Relaxed structures from a DFT study of Sc on B's site at the intrinsic stacking fault on (111) in BN (F-43m)

They can include metastable forms and reference structures, such as a clean host or a free molecule. Learned potentials proposed many of the starting structures, and made any amorphous part.

A guest at one site (B131N132Sc), relaxed in r2SCAN:
264
Lattice="7.6573 -4.4209 0 0 8.8419 0 0 0 22.9619" pbc="T T T"
N 3.83 -2.211 1.546
N 6.382 -2.211 1.546
N 0.001 -0.001 1.546
N 2.553 0 1.546
N 5.106 -0.001 1.546
N 1.277 2.21 1.546
N 3.829 2.21 1.546
N 6.382 2.21 1.546
N 0.001 4.42 1.546
N 2.553 4.421 1.546
N 5.105 4.42 1.546
N 1.277 6.631 1.546
B 5.106 -2.948 2.064
B 1.277 -0.737 2.065
B 3.83 -0.737 2.065
B 6.382 -0.737 2.065
B 0.001 1.473 2.065
B 2.553 1.473 2.065
B 5.105 1.473 2.065
B 1.277 3.684 2.065
B 3.829 3.684 2.065
B 6.382 3.683 2.065
B 0.001 5.894 2.064
B 2.553 5.895 2.065
N 5.106 -2.948 3.624
N 1.277 -0.737 3.625
N 3.829 -0.737 3.625
N 6.383 -0.738 3.624
N 0.001 1.473 3.625
N 2.553 1.473 3.626
N 5.105 1.473 3.625
N 1.278 3.683 3.625
N 3.829 3.683 3.625
N 6.381 3.683 3.624
N 0.001 5.894 3.624
N 2.553 5.895 3.624
B 6.382 -3.685 4.142
B 2.553 -1.473 4.144
B 5.106 -1.474 4.142
B 1.277 0.737 4.145
B 3.829 0.737 4.145
B 6.382 0.736 4.142
B 0.002 2.946 4.144
B 2.553 2.946 4.145
B 5.105 2.946 4.144
B 1.277 5.157 4.142
B 3.829 5.157 4.142
B 0.001 7.368 4.142
N 6.382 -3.684 5.701
N 2.553 -1.473 5.705
N 5.105 -1.474 5.701
N 1.278 0.737 5.707
N 3.829 0.737 5.707
N 6.382 0.737 5.701
N 0.002 2.946 5.705
N 2.553 2.946 5.707
N 5.104 2.946 5.705
N 1.277 5.157 5.701
N 3.83 5.157 5.701
N 0.001 7.368 5.701
B 6.381 -2.21 6.219
B 0 -0.001 6.222
B 2.553 0.002 6.228
B 5.106 -0.001 6.222
B 1.279 2.209 6.228
B 3.827 2.209 6.228
B 6.383 2.211 6.219
B 0 4.421 6.219
B 2.553 4.421 6.222
B 5.107 4.421 6.219
B 1.277 6.63 6.219
B 3.829 6.63 6.219
N 6.379 -2.209 7.777
N 2.553 0.001 7.795
N 5.107 -0.001 7.781
N 7.655 0.001 7.777
N 1.278 2.209 7.795
N 3.828 2.209 7.795
N 6.385 2.212 7.777
N 2.553 4.422 7.781
N 5.109 4.422 7.777
N 7.656 4.42 7.781
N 1.277 6.627 7.777
N 3.829 6.627 7.777
B 5.106 -2.948 8.296
B 7.65 -2.946 8.297
B 3.832 -0.746 8.297
B 6.381 -0.737 8.3
B 2.553 1.473 8.331
B 5.114 1.475 8.297
B 1.271 3.69 8.297
B 3.835 3.69 8.297
B 6.382 3.684 8.3
B 0.001 5.894 8.296
B 2.553 5.894 8.3
B 1.274 8.096 8.297
N 7.635 -2.946 9.846
N 3.839 -0.758 9.846
N 5.129 1.475 9.846
N 1.264 3.703 9.846
N 3.843 3.703 9.846
N 1.267 8.083 9.846
N 5.106 -2.948 9.858
N 6.385 -0.739 9.867
N 2.553 1.473 9.936
N 6.379 3.682 9.867
N 0.001 5.894 9.858
N 2.553 5.898 9.867
B 2.553 -1.472 10.385
B 5.119 -1.489 10.391
B 1.199 0.691 10.375
B 3.907 0.691 10.375
B 6.402 0.733 10.391
B 0.003 2.946 10.385
B 5.104 2.946 10.385
B 7.645 2.932 10.391
B 2.553 3.036 10.375
B 1.27 5.176 10.391
B 3.836 5.176 10.391
B 6.362 5.153 10.391
N 0.993 0.572 11.865
N 4.113 0.573 11.865
N 2.553 3.274 11.866
N 2.553 -1.454 11.966
N 5.148 -1.52 11.978
N 6.443 0.723 11.978
N 0.018 2.937 11.966
N 5.088 2.937 11.966
N 7.616 2.901 11.978
N 6.321 5.143 11.978
N 1.259 5.217 11.978
N 3.848 5.217 11.978
Sc 2.553 1.473 12.449
B 7.588 -2.985 12.49
B 5.106 -2.948 12.511
B 3.896 -0.78 12.49
B 6.405 -0.751 12.504
B 5.176 1.436 12.491
B 6.359 3.67 12.504
B 1.274 3.763 12.491
B 3.833 3.763 12.491
B 0.001 5.894 12.511
B 2.553 5.921 12.504
B 1.21 8.062 12.49
N 5.106 -2.948 14.095
N 3.835 -0.736 14.088
N 6.388 -0.741 14.086
N -0.001 1.467 14.088
N 5.107 1.467 14.088
N 1.281 3.688 14.088
N 3.825 3.688 14.088
N 6.376 3.68 14.086
N 0.001 5.894 14.095
N 2.553 5.901 14.086
N 1.271 8.106 14.088
N 2.553 1.473 14.364
B 2.553 -1.471 14.609
B 5.111 -1.475 14.618
B 6.386 0.733 14.618
B 0.003 2.946 14.609
B 5.103 2.946 14.609
B 7.653 2.946 14.618
B 1.278 5.162 14.618
B 3.828 5.162 14.618
B 6.378 5.154 14.618
B 1.268 0.731 14.679
B 3.839 0.731 14.679
B 2.553 2.958 14.679
N 2.553 -1.471 16.178
N 5.11 -1.475 16.183
N 1.253 0.723 16.226
N 3.853 0.723 16.226
N 6.385 0.733 16.183
N 0.004 2.945 16.178
N 5.103 2.945 16.178
N 7.654 2.946 16.183
N 2.553 2.974 16.226
N 1.279 5.162 16.183
N 3.828 5.162 16.183
N 6.379 5.154 16.183
B 3.831 -2.209 16.701
B 6.383 -2.213 16.701
B 2.553 -0.005 16.722
B 5.116 -0.006 16.722
B 1.273 2.213 16.722
B 3.834 2.212 16.722
B 6.381 2.208 16.701
B 0.004 4.421 16.701
B 2.553 4.432 16.722
B 5.103 4.421 16.701
B 7.648 4.415 16.722
B 1.276 6.633 16.701
N 3.83 -2.209 18.266
N 6.383 -2.212 18.266
N 2.553 -0.003 18.277
N 5.113 -0.005 18.278
N 1.275 2.211 18.277
N 3.832 2.211 18.277
N 6.381 2.209 18.266
N 0.003 4.42 18.266
N 2.553 4.429 18.278
N 5.104 4.42 18.266
N 7.65 4.416 18.278
N 1.277 6.633 18.266
B 5.106 -2.948 18.785
B 7.656 -2.949 18.792
B 3.832 -0.739 18.792
B 6.386 -0.739 18.791
B 2.553 1.473 18.793
B 5.108 1.472 18.792
B 1.277 3.687 18.792
B 3.83 3.687 18.792
B 6.378 3.682 18.791
B 0.001 5.894 18.785
B 2.553 5.898 18.791
B 1.275 8.103 18.792
N 5.106 -2.948 20.347
N 0.001 5.894 20.347
N 3.83 -0.738 20.351
N 6.385 -0.739 20.351
N 0 1.473 20.351
N 2.553 1.473 20.351
N 5.107 1.473 20.351
N 1.277 3.685 20.351
N 3.83 3.685 20.351
N 6.379 3.682 20.351
N 2.553 5.897 20.351
N 1.276 8.104 20.351
B 2.553 -1.473 20.87
B 5.107 -1.475 20.868
B 1.276 0.736 20.869
B 3.83 0.736 20.869
B 6.383 0.736 20.868
B 0.001 2.947 20.87
B 2.553 2.948 20.869
B 5.105 2.947 20.87
B 1.277 5.159 20.868
B 3.83 5.159 20.868
B 6.381 5.157 20.868
B 0 7.367 20.868
N 6.381 -3.685 22.429
N 2.553 -1.473 22.43
N 5.106 -1.474 22.429
N 1.277 0.736 22.429
N 3.83 0.736 22.429
N 6.383 0.736 22.429
N 0.001 2.947 22.43
N 2.553 2.947 22.429
N 5.105 2.947 22.43
N 1.277 5.158 22.429
N 3.83 5.158 22.429
N 0 7.368 22.429
B 3.83 -2.211 22.948
B 6.382 -2.211 22.948
B 0 -0.001 22.948
B 2.553 0 22.948
B 5.106 -0.001 22.948
B 1.277 2.21 22.948
B 3.829 2.21 22.948
B 6.382 2.21 22.948
B 0.001 4.421 22.948
B 2.553 4.421 22.948
B 5.105 4.421 22.948
B 1.277 6.631 22.948

A guest at one site (B131N132Sc), relaxed in r2SCAN:
264
Lattice="7.6573 -4.4209 0 0 8.8419 0 0 0 22.9619" pbc="T T T"
N 3.829 -2.21 1.538
N 6.382 -2.211 1.539
N 0.001 0 1.538
N 2.553 0 1.538
N 5.105 0 1.538
N 1.277 2.21 1.538
N 3.829 2.21 1.539
N 6.382 2.21 1.538
N 0.001 4.421 1.538
N 2.553 4.421 1.538
N 5.106 4.421 1.538
N 1.277 6.631 1.539
B 5.105 -2.947 2.057
B 1.277 -0.736 2.057
B 3.828 -0.736 2.056
B 6.382 -0.737 2.057
B 0.001 1.473 2.057
B 2.553 1.473 2.057
B 5.106 1.474 2.057
B 1.277 3.683 2.056
B 3.829 3.684 2.057
B 6.383 3.685 2.056
B 0 5.894 2.057
B 2.553 5.894 2.057
N 5.105 -2.947 3.616
N 1.277 -0.736 3.617
N 3.827 -0.736 3.613
N 6.381 -0.736 3.616
N 0.001 1.473 3.617
N 2.553 1.473 3.617
N 5.106 1.474 3.616
N 1.277 3.682 3.613
N 3.83 3.684 3.616
N 6.384 3.685 3.613
N 0.001 5.894 3.616
N 2.553 5.894 3.616
B 6.382 -3.684 4.134
B 2.553 -1.473 4.134
B 5.101 -1.471 4.131
B 1.277 0.737 4.137
B 3.829 0.737 4.134
B 6.382 0.737 4.136
B 0.001 2.947 4.134
B 2.553 2.947 4.134
B 5.11 2.95 4.131
B 1.277 5.153 4.131
B 3.829 5.158 4.136
B 0.001 7.369 4.134
N 6.381 -3.682 5.693
N 5.096 -1.468 5.686
N 7.656 -1.474 5.693
N 1.277 0.737 5.7
N 3.83 0.739 5.693
N 6.382 0.737 5.697
N 2.555 2.947 5.693
N 5.115 2.953 5.686
N 1.277 5.147 5.686
N 3.829 5.158 5.697
N 0.002 7.367 5.693
N 2.551 7.367 5.693
B 6.366 -2.202 6.199
B 0.001 0 6.217
B 2.553 0 6.217
B 5.101 0.004 6.214
B 1.277 2.21 6.217
B 3.845 2.219 6.199
B 6.387 2.212 6.214
B -0.001 4.415 6.214
B 2.554 4.415 6.214
B 5.11 4.425 6.214
B 1.277 6.613 6.199
B 3.824 6.633 6.214
N 6.348 -2.191 7.737
N 3.863 2.23 7.737
N 1.277 6.593 7.737
N 2.555 -0.001 7.785
N 5.1 0.009 7.779
N 7.653 -0.009 7.779
N 1.277 2.213 7.785
N 6.392 2.211 7.779
N 2.558 4.412 7.779
N 5.111 4.429 7.779
N 7.655 4.42 7.785
N 3.819 6.632 7.779
B 5.088 -2.937 8.295
B 7.603 -2.916 8.271
B 3.824 -0.734 8.304
B 6.364 -0.727 8.295
B 2.608 1.505 8.271
B 5.123 1.484 8.295
B 1.277 3.678 8.304
B 3.847 3.694 8.295
B 6.387 3.687 8.304
B 0.001 5.875 8.295
B 2.553 5.875 8.295
B 1.277 8.042 8.271
N 7.408 -2.803 9.767
N 2.803 1.618 9.767
N 1.277 7.816 9.767
N 3.816 -0.729 9.871
N 6.343 -0.7 9.873
N 7.645 1.421 9.873
N 5.157 1.489 9.873
N 1.277 3.669 9.871
N 3.868 3.721 9.873
N 6.395 3.692 9.871
N 2.566 5.842 9.873
N 5.054 5.91 9.873
B 6.32 -3.648 10.382
B 5.084 -1.461 10.402
B 7.596 -1.438 10.382
Sc 1.277 0.737 10.442
B 6.382 0.737 10.399
B 3.891 0.773 10.382
B 2.615 2.983 10.382
B 5.127 2.96 10.402
B 1.277 5.133 10.402
B 3.829 5.158 10.399
B 0.001 7.297 10.382
B 2.553 7.297 10.382
N 6.384 -3.678 11.989
N 5.101 -1.471 11.986
N 7.654 -1.479 11.989
N 3.827 0.743 11.989
N 6.382 0.737 11.988
N 2.557 2.942 11.989
N 5.11 2.95 11.986
N 1.277 5.152 11.986
N 3.829 5.158 11.988
N 0.007 7.367 11.989
N 2.547 7.367 11.989
N 1.277 0.737 12.317
B 5.102 -2.945 12.52
B 3.827 -0.736 12.515
B 6.378 -0.735 12.52
B 5.109 1.476 12.52
B 1.277 3.682 12.515
B 3.833 3.686 12.52
B 6.384 3.685 12.515
B 0.001 5.89 12.52
B 2.553 5.89 12.52
B 7.644 -2.939 12.601
B 2.567 1.482 12.601
B 1.277 8.089 12.601
N 5.101 -2.945 14.098
N 3.825 -0.734 14.099
N 6.377 -0.734 14.098
N 5.11 1.476 14.098
N 1.277 3.679 14.099
N 3.834 3.687 14.098
N 6.386 3.687 14.099
N 0 5.889 14.098
N 2.553 5.889 14.098
N 7.631 -2.932 14.156
N 2.58 1.489 14.156
N 1.277 8.074 14.156
B 5.102 -1.472 14.621
B 7.65 -1.466 14.641
B 3.84 0.74 14.641
B 6.382 0.737 14.621
B 5.109 2.949 14.621
B 7.655 2.937 14.641
B 2.561 2.955 14.641
B 1.277 5.154 14.621
B 3.829 5.158 14.621
B 6.371 5.16 14.641
B 2.556 7.358 14.641
B 1.277 0.737 14.656
N 2.559 -1.478 16.196
N 5.106 -1.474 16.185
N 1.277 0.737 16.202
N 3.836 0.734 16.196
N 6.382 0.737 16.185
N 5.105 2.947 16.185
N 7.652 2.943 16.196
N 0 2.954 16.196
N 2.554 2.954 16.196
N 1.277 5.158 16.185
N 3.829 5.158 16.185
N 6.375 5.155 16.196
B 3.832 -2.212 16.709
B 6.38 -2.209 16.71
B 2.557 -0.002 16.714
B 5.108 -0.001 16.709
B 1.277 2.215 16.714
B 3.831 2.211 16.71
B 6.379 2.209 16.709
B 0 4.424 16.709
B 2.553 4.424 16.709
B 5.103 4.42 16.709
B 7.654 4.419 16.714
B 1.277 6.629 16.71
N 3.831 -2.211 18.269
N 6.381 -2.21 18.268
N 2.554 -0.001 18.27
N 5.107 -0.001 18.269
N 1.277 2.212 18.27
N 3.83 2.211 18.268
N 6.38 2.209 18.269
N 0.001 4.423 18.269
N 2.553 4.423 18.269
N 5.104 4.42 18.269
N 7.657 4.42 18.27
N 1.277 6.631 18.268
B 5.106 -2.948 18.787
B 1.277 -0.737 18.788
B 3.831 -0.738 18.788
B 6.382 -0.737 18.787
B 0 1.474 18.788
B 2.554 1.474 18.788
B 5.105 1.473 18.787
B 1.277 3.686 18.788
B 3.829 3.684 18.787
B 6.38 3.683 18.788
B 0 5.895 18.787
B 2.554 5.895 18.787
N 5.106 -2.948 20.346
N 1.277 -0.737 20.346
N 3.83 -0.737 20.346
N 6.382 -0.737 20.346
N 0 1.474 20.346
N 2.553 1.474 20.346
N 5.105 1.473 20.346
N 1.277 3.685 20.346
N 3.829 3.684 20.346
N 6.381 3.684 20.346
N 0 5.895 20.346
N 2.553 5.895 20.346
B 6.382 -3.684 20.865
B 2.553 -1.474 20.865
B 5.106 -1.474 20.865
B 1.277 0.737 20.864
B 3.829 0.737 20.865
B 6.382 0.737 20.865
B 0.001 2.947 20.865
B 2.553 2.947 20.865
B 5.105 2.947 20.865
B 1.277 5.158 20.865
B 3.829 5.158 20.865
B 0 7.368 20.865
N 6.382 -3.684 22.423
N 2.553 -1.474 22.423
N 5.106 -1.474 22.423
N 1.277 0.737 22.423
N 3.829 0.737 22.423
N 6.382 0.737 22.423
N 0.001 2.947 22.423
N 2.553 2.947 22.423
N 5.105 2.947 22.423
N 1.277 5.158 22.423
N 3.829 5.158 22.423
N 0.001 7.368 22.423
B 3.829 -2.211 22.942
B 6.382 -2.211 22.942
B 0.001 0 22.941
B 2.553 0 22.941
B 5.106 0 22.942
B 1.277 2.21 22.941
B 3.829 2.21 22.942
B 6.382 2.21 22.942
B 0.001 4.421 22.942
B 2.553 4.421 22.942
B 5.105 4.421 22.942
B 1.277 6.631 22.942

A guest at one site (B131N132Sc), relaxed in r2SCAN:
264
Lattice="7.6573 -4.4209 0 0 8.8419 0 0 0 22.9619" pbc="T T T"
N 3.83 -2.211 1.551
N 6.382 -2.211 1.552
N 0 -0.001 1.551
N 2.553 -0.001 1.551
N 5.106 -0.001 1.551
N 1.277 2.21 1.551
N 3.829 2.21 1.552
N 6.381 2.21 1.551
N 0 4.421 1.551
N 2.553 4.421 1.551
N 5.105 4.42 1.551
N 1.277 6.631 1.552
B 5.106 -2.948 2.07
B 1.277 -0.737 2.07
B 3.829 -0.738 2.07
B 6.382 -0.738 2.07
B 0.001 1.473 2.07
B 2.553 1.473 2.07
B 5.105 1.473 2.07
B 1.277 3.684 2.07
B 3.829 3.683 2.07
B 6.381 3.683 2.07
B 0 5.894 2.07
B 2.553 5.894 2.07
N 5.106 -2.948 3.63
N 1.277 -0.737 3.63
N 3.829 -0.738 3.63
N 6.382 -0.738 3.63
N 0.001 1.473 3.63
N 2.553 1.473 3.63
N 5.105 1.473 3.63
N 1.277 3.684 3.63
N 3.829 3.683 3.63
N 6.381 3.683 3.63
N 0 5.894 3.63
N 2.553 5.894 3.63
B 6.382 -3.685 4.149
B 2.553 -1.474 4.149
B 5.106 -1.475 4.148
B 1.277 0.736 4.149
B 3.829 0.736 4.149
B 6.382 0.736 4.148
B 0.001 2.946 4.149
B 2.553 2.946 4.149
B 5.105 2.946 4.148
B 1.277 5.158 4.148
B 3.829 5.157 4.148
B 0.001 7.368 4.149
N 6.382 -3.685 5.709
N 2.553 -1.474 5.709
N 5.106 -1.475 5.708
N 1.277 0.736 5.71
N 3.829 0.736 5.709
N 6.382 0.736 5.707
N 0.001 2.946 5.709
N 2.553 2.946 5.709
N 5.105 2.946 5.708
N 1.277 5.158 5.708
N 3.829 5.157 5.707
N 0.001 7.368 5.709
B 3.829 -2.211 6.226
B 6.383 -2.212 6.228
B 0.001 0 6.228
B 2.552 0 6.228
B 5.105 -0.001 6.226
B 1.277 2.209 6.228
B 3.828 2.209 6.228
B 6.382 2.21 6.226
B 0 4.42 6.226
B 2.553 4.42 6.226
B 5.105 4.42 6.226
B 1.277 6.632 6.228
N 3.829 -2.211 7.785
N 6.383 -2.212 7.789
N 0.001 0 7.79
N 2.552 0 7.79
N 5.105 0 7.785
N 1.277 2.209 7.79
N 3.828 2.209 7.789
N 6.382 2.21 7.785
N 0 4.42 7.785
N 2.553 4.42 7.785
N 5.105 4.421 7.785
N 1.277 6.632 7.789
B 5.105 -2.947 8.304
B 1.277 -0.735 8.311
B 3.83 -0.738 8.304
B 6.381 -0.737 8.304
B 0.003 1.472 8.311
B 2.551 1.472 8.311
B 5.106 1.474 8.304
B 1.277 3.685 8.304
B 3.83 3.684 8.304
B 6.381 3.683 8.304
B 0.001 5.893 8.304
B 2.553 5.893 8.304
N 5.103 -2.947 9.861
N 1.277 -0.736 9.877
N 3.832 -0.739 9.86
N 6.38 -0.736 9.862
N 0.002 1.472 9.877
N 2.552 1.472 9.877
N 5.108 1.474 9.862
N 1.277 3.687 9.86
N 3.831 3.685 9.862
N 6.379 3.682 9.86
N 0 5.891 9.862
N 2.553 5.891 9.862
B 5.106 -1.474 10.388
B 7.656 -1.465 10.385
B 1.277 0.736 10.416
B 3.838 0.733 10.385
B 6.382 0.736 10.385
B 5.105 2.946 10.388
B 7.651 2.941 10.385
B 2.555 2.956 10.385
B 1.277 5.157 10.388
B 3.829 5.157 10.385
B 6.373 5.154 10.385
B 2.56 7.362 10.385
N 7.649 -1.452 11.945
N 3.853 0.733 11.945
N 7.643 2.927 11.945
N 2.562 2.969 11.945
N 6.358 5.154 11.945
N 2.568 7.348 11.945
N 5.103 -1.473 11.967
N 1.277 0.736 12.035
N 6.382 0.736 11.959
N 5.108 2.948 11.967
N 1.277 5.154 11.967
N 3.829 5.157 11.959
B 7.578 -2.902 12.476
B 3.828 -0.737 12.489
B 6.369 -0.722 12.495
B 2.632 1.519 12.476
B 5.125 1.476 12.495
B 7.651 1.454 12.495
B 1.277 3.682 12.489
B 3.842 3.699 12.495
B 6.383 3.684 12.489
B 2.56 5.875 12.495
B 5.085 5.897 12.495
B 1.277 8.012 12.476
N 7.372 -2.783 13.966
N 2.839 1.638 13.966
N 1.277 7.774 13.966
N 3.812 -0.728 14.068
N 6.34 -0.692 14.081
N 7.639 1.414 14.081
N 5.165 1.486 14.081
N 1.277 3.664 14.068
N 3.871 3.729 14.081
N 6.399 3.693 14.068
N 2.572 5.835 14.081
N 5.045 5.907 14.081
Sc 1.277 0.736 14.527
B 5.083 -1.461 14.604
B 7.594 -1.43 14.59
B 6.382 0.736 14.611
B 3.899 0.769 14.59
B 7.652 2.869 14.59
B 2.617 2.99 14.59
B 5.128 2.96 14.604
B 1.277 5.131 14.604
B 3.829 5.157 14.611
B 6.312 5.19 14.59
B 2.559 7.29 14.59
N 6.38 -3.678 16.173
N 5.098 -1.47 16.173
N 7.651 -1.477 16.173
N 3.831 0.743 16.173
N 6.382 0.736 16.182
N 2.56 2.944 16.173
N 5.113 2.951 16.173
N 1.277 5.148 16.173
N 3.829 5.157 16.182
N 0.006 7.362 16.173
N 2.548 7.362 16.173
N 1.277 0.736 16.446
B 6.377 -2.209 16.698
B 5.105 0.001 16.701
B 3.834 2.212 16.698
B 6.383 2.209 16.701
B -0.001 4.419 16.701
B 2.554 4.419 16.701
B 5.106 4.422 16.701
B 1.277 6.625 16.698
B 3.828 6.63 16.701
B 2.559 -0.004 16.759
B 1.277 2.217 16.759
B 7.652 4.417 16.759
N 3.831 -2.212 18.268
N 6.381 -2.211 18.265
N 2.577 -0.014 18.308
N 5.107 -0.002 18.268
N 1.277 2.237 18.308
N 3.83 2.21 18.265
N 6.38 2.209 18.267
N 0.001 4.422 18.268
N 2.553 4.422 18.268
N 5.104 4.419 18.268
N 7.634 4.407 18.308
N 1.277 6.629 18.265
B 7.653 -2.945 18.804
B 3.839 -0.743 18.806
B 6.383 -0.737 18.787
B 2.558 1.476 18.804
B 5.106 1.471 18.787
B 7.656 1.473 18.787
B 1.277 3.694 18.806
B 3.828 3.684 18.787
B 6.372 3.678 18.806
B 2.554 5.894 18.787
B 5.105 5.892 18.787
B 1.277 8.098 18.804
N 7.655 -2.947 20.36
N 3.836 -0.742 20.362
N 6.383 -0.738 20.351
N 2.555 1.474 20.36
N 5.105 1.472 20.351
N 1.277 3.692 20.362
N 3.828 3.683 20.351
N 6.374 3.679 20.362
N 0 5.895 20.351
N 2.554 5.895 20.351
N 5.106 5.893 20.351
N 1.277 8.102 20.36
B 2.555 -1.476 20.876
B 5.109 -1.476 20.875
B 1.277 0.736 20.876
B 3.832 0.735 20.876
B 6.382 0.736 20.87
B 0 2.95 20.876
B 2.553 2.95 20.876
B 5.102 2.945 20.875
B 7.655 2.945 20.876
B 1.277 5.161 20.875
B 3.829 5.157 20.87
B 6.379 5.156 20.876
N 2.554 -1.475 22.435
N 5.108 -1.476 22.435
N 1.277 0.736 22.435
N 3.83 0.736 22.435
N 6.382 0.736 22.432
N 0 2.948 22.435
N 2.553 2.948 22.435
N 5.103 2.945 22.435
N 1.277 5.16 22.435
N 3.829 5.157 22.432
N 6.381 5.157 22.435
N 0 7.367 22.435
B 3.83 -2.212 22.953
B 6.382 -2.211 22.954
B 2.554 -0.001 22.953
B 5.106 -0.001 22.953
B 1.277 2.21 22.953
B 3.829 2.21 22.954
B 6.381 2.209 22.953
B 0.001 4.421 22.953
B 2.553 4.421 22.953
B 5.104 4.42 22.953
B 1.277 6.631 22.954
B 0 8.841 22.953
